Relaxed point defects in Ag2CdGeS4 (Pmn21)

Each is one defect in a periodic cell, named by the atoms that it adds and removes. Nearby atoms may have rearranged, and its site needn't be the most stable one. Unless it was free, the lattice is the bulk crystal's, which may come from another functional.

Cd in place of one S atom (Ag12Cd7Ge6S23, charge -1, atomic moments summing to 0.7 μB), loosely relaxed in r2SCAN:
48
Lattice="0 7.0958 -6.656 7.7899 0 -6.656 -7.7899 -7.0958 -6.656" pbc="T T T"
S -0.023 -2.135 -17.811
S 1.999 1.179 -17.345
Ag -2.186 -1.345 -16.687
S 3.941 2.404 -14.511
S 0.049 -4.311 -14.183
S -1.795 -1.156 -14.145
S 1.774 -1.135 -14.101
S -0.075 2.71 -14.1
Cd -3.912 -2.376 -13.386
Ge -0.012 -2.245 -13.362
Ag 1.918 1.345 -13.368
Ag -1.97 1.258 -13.303
S 3.816 4.409 -11.196
S 0.216 -2.183 -11.118
S -0.067 4.684 -11.033
S 2.205 1.177 -10.85
S -3.85 -2.722 -10.808
S -2.182 0.95 -10.819
S 5.751 1.282 -10.797
S -2.081 -5.909 -10.736
Ge 3.931 2.455 -10.189
Ge -3.922 -4.826 -10.076
Ag 2.721 -1.16 -10.132
Ge -3.892 2.171 -10.06
Cd -0.068 2.328 -10.139
Cd -0.061 -4.461 -10
Ag -5.77 -1.297 -9.959
Ag 2.073 5.74 -9.945
Ag -1.83 -1.436 -9.82
S -4.049 -5.053 -7.861
S 4.155 2.48 -7.95
Cd 1.472 -0.543 -7.783
S 0.097 1.596 -7.75
Cd 3.727 -2.128 -7.523
S 1.799 5.922 -7.469
S -2.156 -1.401 -7.366
S 6.042 -1.108 -7.417
Cd -4.173 -2.776 -6.836
Ge -0.008 4.564 -6.808
Ge -0.171 -2.26 -6.642
Ag -2.079 1.082 -6.606
Ag 6.06 1.265 -6.554
Ag -6.116 -5.943 -6.508
Ag 2.227 1.926 -6.542
S -3.632 -2.932 -4.344
S 2.054 1.212 -4.2
Cd 0.01 2.698 -3.462
Ag -1.94 -1.111 -3.234

Cd in place of one Ag atom (Ag11Cd7Ge6S24, charge +1), loosely relaxed in r2SCAN:
48
Lattice="0 7.0958 -6.656 7.7899 0 -6.656 -7.7899 -7.0958 -6.656" pbc="T T T"
S 0.01 -2.213 -17.855
S 2.066 1.207 -17.509
Ag -2.045 -1.275 -16.645
S 3.86 2.205 -14.55
S -0.035 -4.405 -14.225
S -1.777 -1.206 -14.151
S -0.013 2.716 -14.222
S 1.834 -1.209 -14.149
Cd -3.831 -2.582 -13.458
Cd 3.914 4.512 -13.488
Ge 0.032 -2.296 -13.414
Ag -1.852 1.227 -13.284
Ag 1.817 1.239 -13.314
S 0.03 -2.229 -11.195
S -3.899 -2.721 -10.891
S 3.898 4.36 -10.916
S -2.103 -5.919 -10.787
S -2.086 1.165 -10.806
S 2.083 1.18 -10.822
S 5.695 1.169 -10.815
Cd 0.007 2.554 -10.158
Ge -3.919 -4.797 -10.118
Cd -0.048 -4.509 -10.115
Ge -3.873 2.312 -10.114
Ge 3.888 2.292 -10.109
Ag -2.013 -1.272 -9.975
Ag -5.752 -1.231 -9.991
Ag 2.053 -1.22 -9.964
Ag 2.068 5.856 -10.027
S -3.861 -4.834 -7.852
S 3.841 2.233 -7.873
S -0.001 2.736 -7.58
S -1.769 -1.16 -7.491
S 1.831 -1.203 -7.47
S 5.985 -1.171 -7.486
S 1.829 5.893 -7.498
Cd -3.827 -2.493 -6.795
Ge 0.019 -2.301 -6.762
Ge -0.021 4.796 -6.769
Cd -5.903 -5.857 -6.742
Ag 1.799 1.224 -6.657
Ag -1.884 1.29 -6.658
Ag 5.823 1.254 -6.631
S 0.006 -2.237 -4.533
S -3.906 -2.717 -4.243
S 2.062 1.191 -4.138
Cd -0.038 2.563 -3.54
Ag -2.021 -1.264 -3.324

Cd in place of one Ge atom (Ag12Cd7Ge5S24, charge -2), loosely relaxed in r2SCAN:
48
Lattice="0 7.0958 -6.656 7.7899 0 -6.656 -7.7899 -7.0958 -6.656" pbc="T T T"
S 0.027 -2.233 -17.802
Ag -2.038 -1.245 -16.629
S 3.886 2.328 -14.549
S -0.029 2.429 -14.317
S -0.034 -4.404 -14.243
S 1.792 -1.252 -14.14
S -1.825 -1.23 -14.132
Cd -3.87 -2.588 -13.457
Cd 3.891 4.639 -13.511
Ge -0.007 -2.33 -13.422
Ag -1.934 1.229 -13.292
Ag 1.895 1.218 -13.347
S 0.023 -2.29 -11.2
S -3.909 -2.748 -10.907
S -5.653 1.171 -10.852
S 3.921 4.382 -10.921
S -2.12 -5.929 -10.845
S -2.058 1.201 -10.808
S 2.08 1.237 -10.85
S 5.694 1.161 -10.771
Ge -3.908 -4.811 -10.097
Cd 0.017 -4.601 -10.106
Ge -3.869 2.316 -10.115
Ge 3.89 2.318 -10.122
Cd -0.001 2.622 -10.076
Ag -2.006 -1.269 -10.021
Ag -5.719 -1.215 -9.967
Ag 2.103 -1.204 -10.038
Ag 2.092 5.865 -9.93
S -3.94 -4.886 -7.876
S 3.862 2.255 -7.891
S -2.026 -1.069 -7.576
S 2.024 -1.048 -7.583
S -0.035 2.7 -7.469
S 6.047 -1.161 -7.414
S 1.856 5.894 -7.407
Cd -3.842 -2.55 -6.868
Cd 0.011 -2.326 -6.774
Ag -5.984 -5.843 -6.671
Ag 5.859 1.275 -6.67
Ge 0.034 4.785 -6.73
Ag -1.982 1.239 -6.618
Ag 1.822 1.238 -6.645
S -3.894 -2.737 -4.304
S 0.022 -2.181 -4.269
S 2.075 1.178 -4.139
Cd -0.017 2.538 -3.503
Ag -2.062 -1.288 -3.253

Cd in place of one Ge atom (Ag12Cd7Ge5S24, charge -1, atomic moments summing to 0.8 μB), loosely relaxed in r2SCAN:
48
Lattice="0 7.0958 -6.656 7.7899 0 -6.656 -7.7899 -7.0958 -6.656" pbc="T T T"
S 0.019 -2.222 -17.798
Ag -2.057 -1.262 -16.631
S 3.876 2.33 -14.54
S -0.041 2.431 -14.303
S -0.023 -4.407 -14.232
S -1.815 -1.236 -14.136
S 1.789 -1.246 -14.141
Cd -3.869 -2.591 -13.454
Cd 3.923 4.646 -13.503
Ge 0 -2.335 -13.414
Ag 1.901 1.222 -13.367
Ag -1.926 1.209 -13.29
S 0.033 -2.287 -11.185
S -3.914 -2.751 -10.904
S 2.075 1.227 -10.854
S 3.888 4.379 -10.915
S -2.122 -5.945 -10.847
S -5.654 1.184 -10.846
S -2.04 1.219 -10.801
S 5.694 1.172 -10.774
Ge -3.904 -4.819 -10.101
Cd -0.006 -4.617 -10.115
Ge -3.868 2.318 -10.11
Ge 3.886 2.309 -10.118
Cd 0.023 2.621 -10.054
Ag -2.022 -1.263 -10.042
Ag -5.723 -1.208 -9.973
Ag 2.093 -1.191 -10.048
Ag 2.087 5.882 -9.926
S -3.917 -4.891 -7.873
S 3.859 2.243 -7.885
S -2.042 -1.055 -7.593
S 2.008 -1.082 -7.588
S -0.027 2.695 -7.462
S 6.059 -1.158 -7.438
S 1.857 5.894 -7.406
Cd -3.859 -2.546 -6.872
Cd -0.032 -2.316 -6.776
Ag -5.965 -5.839 -6.67
Ag 1.845 1.212 -6.661
Ag 5.869 1.277 -6.671
Ge 0.039 4.783 -6.722
Ag -1.975 1.243 -6.617
S -3.881 -2.722 -4.293
S 0.029 -2.176 -4.272
S 2.066 1.184 -4.146
Cd -0.018 2.553 -3.491
Ag -2.056 -1.288 -3.269

Ge in place of one S atom (Ag12Cd6Ge7S23, charge -2), loosely relaxed in r2SCAN:
48
Lattice="0 7.0958 -6.656 7.7899 0 -6.656 -7.7899 -7.0958 -6.656" pbc="T T T"
S 1.889 1.482 -17.456
Ag -1.948 -1.2 -16.85
S 3.876 2.237 -14.65
S -1.837 -1.237 -14.352
S 1.795 -1.198 -14.364
S 0.004 -4.307 -14.264
S 0.025 2.661 -14.098
Cd -3.826 -2.533 -13.454
Cd 3.966 4.441 -13.532
Ge -0.014 -2.203 -13.382
Ag -1.901 1.134 -13.33
Ag 1.97 1.133 -13.343
Ge 0.201 -1.442 -11.038
S -1.518 0.3 -10.955
S -0.136 4.675 -11.021
S -4.074 -2.77 -10.89
S 3.591 -2.636 -10.919
S 3.926 4.429 -10.93
S -2.056 -5.826 -10.787
S 2.27 1.207 -10.82
S 5.788 1.219 -10.799
Ge -3.71 2.222 -10.379
Cd -0.041 2.241 -10.266
Ag -5.842 -0.917 -10.192
Ge -3.921 -4.844 -10.084
Cd -0.095 -4.029 -10.112
Ge 3.99 2.373 -10.095
Ag 1.958 5.77 -10.025
Ag -1.999 -1.987 -9.725
Ag 2.229 -1.116 -9.517
S 3.907 2.248 -7.855
S -3.913 -4.865 -7.838
S -0.064 2.709 -7.666
S 5.992 -1.152 -7.525
S 1.838 5.905 -7.514
S -1.803 -1.237 -7.333
S 1.805 -1.195 -7.109
Ge 0.01 4.787 -6.875
Cd -4.009 -2.511 -6.783
Ag -2.018 1.283 -6.662
Ag 1.787 1.371 -6.663
Ag -6.012 -5.803 -6.609
Ge -0.035 -2.404 -6.596
Ag 5.974 1.331 -6.614
S 0.063 4.825 -4.649
S 2.069 1.132 -4.153
Cd 0.057 2.592 -3.472
Ag -2.29 -1.284 -3.388

Ge in place of one S atom (Ag12Cd6Ge7S23, charge -1, atomic moments summing to 0.6 μB), loosely relaxed in r2SCAN:
48
Lattice="0 7.0958 -6.656 7.7899 0 -6.656 -7.7899 -7.0958 -6.656" pbc="T T T"
S 1.875 1.49 -17.44
Ag -2.007 -1.191 -16.912
S 3.912 2.259 -14.661
S -1.862 -1.228 -14.399
S 1.804 -1.149 -14.33
S 0.015 -4.288 -14.23
S -0.031 2.675 -14.072
Cd -3.835 -2.563 -13.515
Ge -0.03 -2.166 -13.463
Cd 3.975 4.46 -13.52
Ag 1.968 1.227 -13.417
Ag -1.952 1.113 -13.335
Ge 0.033 -1.619 -11.05
S -1.374 0.267 -10.996
S -0.081 4.679 -11.025
S -4.04 -2.756 -10.925
S 3.685 -2.634 -10.902
S 2.26 1.16 -10.883
S 3.891 4.373 -10.927
S -2.046 -5.79 -10.786
S 5.809 1.2 -10.795
Ge -3.725 2.209 -10.375
Ag -5.824 -0.938 -10.184
Cd 0.02 2.264 -10.219
Ge -3.931 -4.827 -10.079
Ge 3.994 2.311 -10.102
Cd -0.111 -4.135 -9.993
Ag 1.988 5.786 -9.989
Ag 2.139 -1.112 -9.697
Ag -2.177 -1.88 -9.592
S 3.892 2.2 -7.868
S -3.928 -4.84 -7.835
S -0.026 2.711 -7.649
S 6.008 -1.147 -7.501
S 1.848 5.917 -7.491
S -1.792 -1.191 -7.276
S 1.814 -1.206 -7.221
Ge 0.025 4.791 -6.854
Cd -4.007 -2.502 -6.765
Ag -6.003 -5.821 -6.595
Ge -0.009 -2.37 -6.594
Ag -1.988 1.342 -6.644
Ag 1.793 1.324 -6.633
Ag 5.973 1.325 -6.631
S 0.056 4.834 -4.626
S 2.07 1.137 -4.135
Ag -2.204 -1.29 -3.351
Cd 0.054 2.602 -3.45

Ge in place of one Ag atom (Ag11Cd6Ge7S24, charge +3), loosely relaxed in r2SCAN:
48
Lattice="0 7.0958 -6.656 7.7899 0 -6.656 -7.7899 -7.0958 -6.656" pbc="T T T"
S -0.008 -2.185 -17.808
Ag -2.097 -1.297 -16.648
S 3.847 2.112 -14.63
S -1.709 -1.327 -14.172
S 1.878 -1.235 -14.185
S -0.026 2.685 -14.229
S 0.129 -4.591 -14.124
Cd 3.859 4.424 -13.49
Cd -3.779 -2.577 -13.365
Ge 0.124 -2.314 -13.366
Ag -1.805 1.156 -13.319
Ag 1.826 1.247 -13.287
S 0.075 -2.221 -11.168
S -5.72 1.249 -11.123
S 3.843 4.377 -10.91
S -3.935 -2.723 -10.801
S -2.043 1.124 -10.839
S 2.094 1.172 -10.805
S 5.672 1.191 -10.84
S -2.152 -5.933 -10.743
Ge -3.997 -4.839 -10.161
Ge -3.78 2.328 -10.176
Cd 0.031 2.554 -10.174
Cd -0.13 -4.482 -10.11
Ge 3.877 2.319 -10.096
Ag -1.995 -1.294 -9.968
Ag -5.786 -1.119 -10.033
Ag 2.04 5.877 -9.982
Ag 2.079 -1.204 -9.929
S 3.837 2.286 -7.843
S -3.948 -4.982 -7.739
S 0.064 2.862 -7.579
S -1.762 -1.16 -7.491
S 1.827 -1.233 -7.456
S 5.892 -1.153 -7.475
S 1.796 6.147 -7.428
Ge -5.834 -5.829 -6.79
Cd -3.788 -2.47 -6.751
Ge 0.011 -2.315 -6.749
Ag 1.76 1.19 -6.747
Ag -1.824 1.357 -6.697
Ge -0.122 4.883 -6.708
Ag 5.796 1.256 -6.627
S -0.006 -2.239 -4.522
S -3.887 -2.699 -4.23
S 2.018 1.163 -4.193
Cd -0.056 2.533 -3.623
Ag -2.002 -1.221 -3.324

Ge in place of one Ag atom (Ag11Cd6Ge7S24, charge +1), loosely relaxed in r2SCAN:
48
Lattice="0 7.0958 -6.656 7.7899 0 -6.656 -7.7899 -7.0958 -6.656" pbc="T T T"
S 2.1 1.307 -17.577
Ag -1.974 -1.283 -16.642
S 3.862 2.251 -14.529
S -0.037 -4.236 -14.269
S 1.833 -1.12 -14.178
S -0.092 2.686 -14.239
S -1.841 -1.132 -14.137
Cd 3.968 4.554 -13.46
Cd -3.75 -2.722 -13.432
Ge 0.007 -2.157 -13.432
Ag -2.011 1.297 -13.271
Ag 1.798 1.311 -13.321
S -7.711 -2.201 -11.224
S 0.011 -2.167 -11.206
S -3.91 -2.746 -10.859
S 3.963 4.342 -10.891
S -2.116 -5.907 -10.75
S -2.087 1.192 -10.787
S 2.111 1.19 -10.83
S 5.731 1.155 -10.808
Ge -3.959 -4.82 -10.092
Cd -0.047 -4.463 -10.143
Ge 3.925 2.269 -10.091
Ge -3.853 2.362 -10.09
Cd 0.033 2.535 -10.125
Ag 2.071 5.818 -10.096
Ag -2.038 -1.251 -9.974
Ag -5.71 -1.115 -10.038
Ag 2.022 -1.193 -9.942
S 3.922 2.099 -7.854
S -4.076 -4.867 -7.786
S -0.049 2.652 -7.553
S 1.948 5.656 -7.587
S -1.81 -1.213 -7.488
S 1.819 -1.243 -7.453
S 6.074 -1.17 -7.47
Ge -6.106 -5.964 -6.825
Ge -0.004 -2.338 -6.763
Ge 0.058 4.732 -6.797
Cd -3.901 -2.486 -6.746
Ag 1.809 1.206 -6.682
Ag -1.941 1.212 -6.648
Ag 6.017 1.257 -6.617
S -0.001 -2.273 -4.538
S -3.896 -2.661 -4.203
S 2.044 1.164 -4.145
Cd -0.034 2.59 -3.567
Ag -1.984 -1.257 -3.296

Ge in place of one Ag atom (Ag11Cd6Ge7S24, charge +2, atomic moments summing to 0.7 μB), loosely relaxed in r2SCAN:
48
Lattice="0 7.0958 -6.656 7.7899 0 -6.656 -7.7899 -7.0958 -6.656" pbc="T T T"
S 0.018 -2.198 -17.839
Ag -2.056 -1.282 -16.65
S 3.872 2.171 -14.564
S 0.016 -4.404 -14.216
S -1.776 -1.224 -14.155
S 1.852 -1.194 -14.175
S -0.033 2.693 -14.225
Cd 3.9 4.486 -13.474
Cd -3.799 -2.617 -13.416
Ge 0.056 -2.256 -13.404
Ag -1.876 1.225 -13.299
Ag 1.822 1.26 -13.306
S 0.039 -2.211 -11.192
S -5.695 1.259 -10.942
S 3.885 4.361 -10.901
S -2.119 -5.916 -10.77
S -3.922 -2.725 -10.846
S -2.066 1.147 -10.813
S 2.096 1.172 -10.817
S 5.696 1.176 -10.818
Cd 0.024 2.543 -10.173
Ge -3.955 -4.819 -10.137
Cd -0.073 -4.485 -10.119
Ge -3.818 2.332 -10.122
Ge 3.89 2.295 -10.096
Ag -2.008 -1.285 -9.969
Ag 2.058 -1.218 -9.95
Ag -5.76 -1.137 -10.025
Ag 2.052 5.857 -10.017
S 3.849 2.22 -7.852
S -3.953 -4.906 -7.798
S 0.006 2.76 -7.584
S -1.781 -1.179 -7.486
S 1.825 -1.227 -7.465
S 5.966 -1.167 -7.472
S 1.843 5.897 -7.503
Ge -5.92 -5.865 -6.795
Cd -3.835 -2.487 -6.758
Ge 0.01 -2.315 -6.757
Ag 1.769 1.197 -6.7
Ag -1.852 1.298 -6.662
Ge -0.048 4.808 -6.748
Ag 5.866 1.262 -6.641
S 0 -2.248 -4.53
S -3.886 -2.696 -4.222
S 2.042 1.173 -4.162
Cd -0.042 2.558 -3.58
Ag -1.995 -1.239 -3.312

Ge in place of one Cd atom (Ag12Cd5Ge7S24, charge +2), relaxed in r2SCAN:
48
Lattice="0 7.0958 -6.656 7.7899 0 -6.656 -7.7899 -7.0958 -6.656" pbc="T T T"
S 1.837 1.316 -17.394
Ag -1.944 -1.262 -16.592
S 3.835 2.233 -14.506
S -0.005 2.727 -14.451
S 0.004 -4.446 -14.325
S -1.784 -1.229 -14.054
S 1.81 -1.225 -14.042
Cd -3.918 -2.61 -13.479
Ge 0.015 -2.416 -13.502
Cd 3.944 4.542 -13.408
Ag -1.863 1.266 -13.349
Ag 1.782 1.265 -13.314
S -7.763 -2.27 -11.198
S 0.017 -2.506 -11.11
S -3.909 -2.641 -10.868
S -2.211 1.186 -10.855
S 5.704 1.143 -10.821
S 2.074 1.204 -10.832
S 3.928 4.388 -10.843
S -1.849 -5.76 -10.719
Ge -0.002 -4.522 -10.096
Ge 3.918 2.292 -10.085
Ge -3.935 2.386 -10.054
Cd -0.041 2.508 -10.128
Ge -3.876 -4.686 -10.038
Ag -1.964 -1.232 -10.013
Ag 2.029 -1.213 -9.993
Ag 1.999 5.824 -10.002
Ag -5.83 -1.203 -9.913
S -3.924 -4.874 -7.827
S 3.913 2.178 -7.85
S -0.022 2.72 -7.577
S -1.809 -1.155 -7.524
S 1.855 -1.175 -7.497
S 5.99 -1.172 -7.471
S 1.826 5.899 -7.489
Cd -3.833 -2.564 -6.794
Ge 0.02 -2.216 -6.847
Ge 0.009 4.8 -6.78
Ag 1.822 1.279 -6.673
Ag -6.034 -5.895 -6.624
Ag -1.908 1.298 -6.646
Ag 5.97 1.258 -6.594
S 0.01 -2.322 -4.627
S -3.899 -2.674 -4.227
S 2.258 1.157 -4.19
Cd 0.052 2.472 -3.626
Ag -1.946 -1.278 -3.314

Ge in place of one Cd atom (Ag12Cd5Ge7S24, charge +1, atomic moments summing to 0.7 μB), relaxed in r2SCAN:
48
Lattice="0 7.0958 -6.656 7.7899 0 -6.656 -7.7899 -7.0958 -6.656" pbc="T T T"
S 2.033 1.222 -17.459
Ag -1.998 -1.268 -16.618
S 3.846 2.225 -14.522
S 0.001 -4.406 -14.292
S -0.01 2.753 -14.307
S -1.788 -1.201 -14.102
S 1.819 -1.203 -14.09
Cd -3.895 -2.583 -13.466
Ge 0.016 -2.356 -13.472
Cd 3.929 4.532 -13.448
Ag -1.856 1.273 -13.33
Ag 1.778 1.266 -13.307
S 0.025 -2.407 -11.172
S -7.772 -2.244 -11.194
S -3.888 -2.683 -10.877
S 3.902 4.368 -10.879
S -2.028 -5.87 -10.78
S -2.108 1.181 -10.828
S 2.077 1.181 -10.814
S 5.696 1.153 -10.816
Ge -3.902 -4.748 -10.076
Ge 0.003 -4.562 -10.125
Ge -3.888 2.33 -10.085
Ge 3.902 2.287 -10.093
Cd -0.003 2.552 -10.135
Ag -1.952 -1.257 -9.993
Ag 2.028 -1.249 -9.977
Ag 2.042 5.852 -9.982
Ag -5.783 -1.221 -9.945
S -3.916 -4.877 -7.853
S 3.896 2.208 -7.858
S -0.022 2.725 -7.57
S -1.801 -1.165 -7.493
S 1.84 -1.181 -7.477
S 5.988 -1.17 -7.461
S 1.827 5.904 -7.477
Cd -3.848 -2.569 -6.811
Ge 0.017 -2.246 -6.778
Ge 0.01 4.802 -6.773
Ag -1.91 1.288 -6.651
Ag 1.824 1.271 -6.671
Ag -6 -5.862 -6.647
Ag 5.948 1.28 -6.62
S 0.012 -2.245 -4.551
S -3.893 -2.709 -4.241
S 2.144 1.178 -4.174
Cd 0.004 2.518 -3.569
Ag -1.997 -1.269 -3.296
